Crystal record: Rb2Li2ZrSe4 (C222)

This crystal was derived from Rb2Li2ZrTe4 (C222; itself a constructed crystal) by replacing Te by Se.

Structure relaxed by PBEsol in the program GPAW. Relaxed separately: the hybrid HSE06 (VASP), the machine-learned potential PET-MAD-S 1.6+D3(BJ) and r2SCAN (GPAW).

Computing times, on virtual CPUs of a shared Intel Xeon server
Method | k-points | One run
PBEsol (GPAW) | 4×4×4 | 2.4 min on 2 CPUs
r2SCAN (GPAW) | 4×4×4 | 7.5 min on 8 CPUs
TASK (VASP) | 4×4×4 | not given
CAM-B3LYP (VASP) | 3×3×3 | not given
HSE06 (VASP) | 3×3×3 | not given
PET-MAD-S 1.6+D3(BJ) | n/a | under 1 s on 1 CPU
One run is the wall time to compute the 9-atom cell from scratch, at fixed geometry with those k-points, plus any analysis of its bands, orbitals and charges, which differs between methods. Semilocal runs correct the energies, forces and stresses of CAM-B3LYP (VASP) and HSE06 (VASP) for a coarse k-mesh, and a single run's time leaves them out.

The HSE06 k-mesh is coarse, which can put its gap about 0.05 eV off.

Orthorhombic, C222 (No. 21), with a = 6.227 Å, b = 13.584 Å, c = 6.205 Å
Li 2a (0, 0, 0), 2c (0, 1/2, 1/2)
Rb 4k (1/4, 1/4, 0.262)
Zr 2b (0, 1/2, 0)
Se 8l (0.236, 0.6037, 0.236)

Property | PBEsol | HSE06 | PET-MAD-S 1.6+D3(BJ) | r2SCAN
Band gap (eV) | 2.30 | 3.35 | n/a | 2.79
Formation energy (eV/atom) | −1.282 | −1.457 | −1.526 | n/a
Volume per atom (Å³) | 29.16 | 30.58 | 29.04 | 30.27
Bulk modulus (GPa) | 17 | n/a | 19 | 17
Harmonic-mean electron mass (m_e) | 1.057 | 1.056 | n/a | n/a
Harmonic-mean hole mass (m_e) | 0.91 | 0.96 | n/a | n/a
Shear modulus (GPa) | 10 | n/a | 11 | 10
Debye temperature from elasticity (K) | 173 | n/a | 187 | 175
Highest TO phonon at Γ (cm⁻¹) | 424 | n/a | 429 | 417

In PBEsol the gap is direct; the valence edge is mainly Se p; the conduction edge is mainly Zr d. CAM-B3LYP typically makes a semiconductor's gap 2.5 eV too wide. The hybrid CAM-B3LYP in the program VASP disagrees on the band gap, giving 6.08 eV. TASK in the program VASP disagrees on the harmonic-mean electron mass, giving 1.706 m_e.

At 0 K, PBEsol finds no imaginary vibration at the zone centre.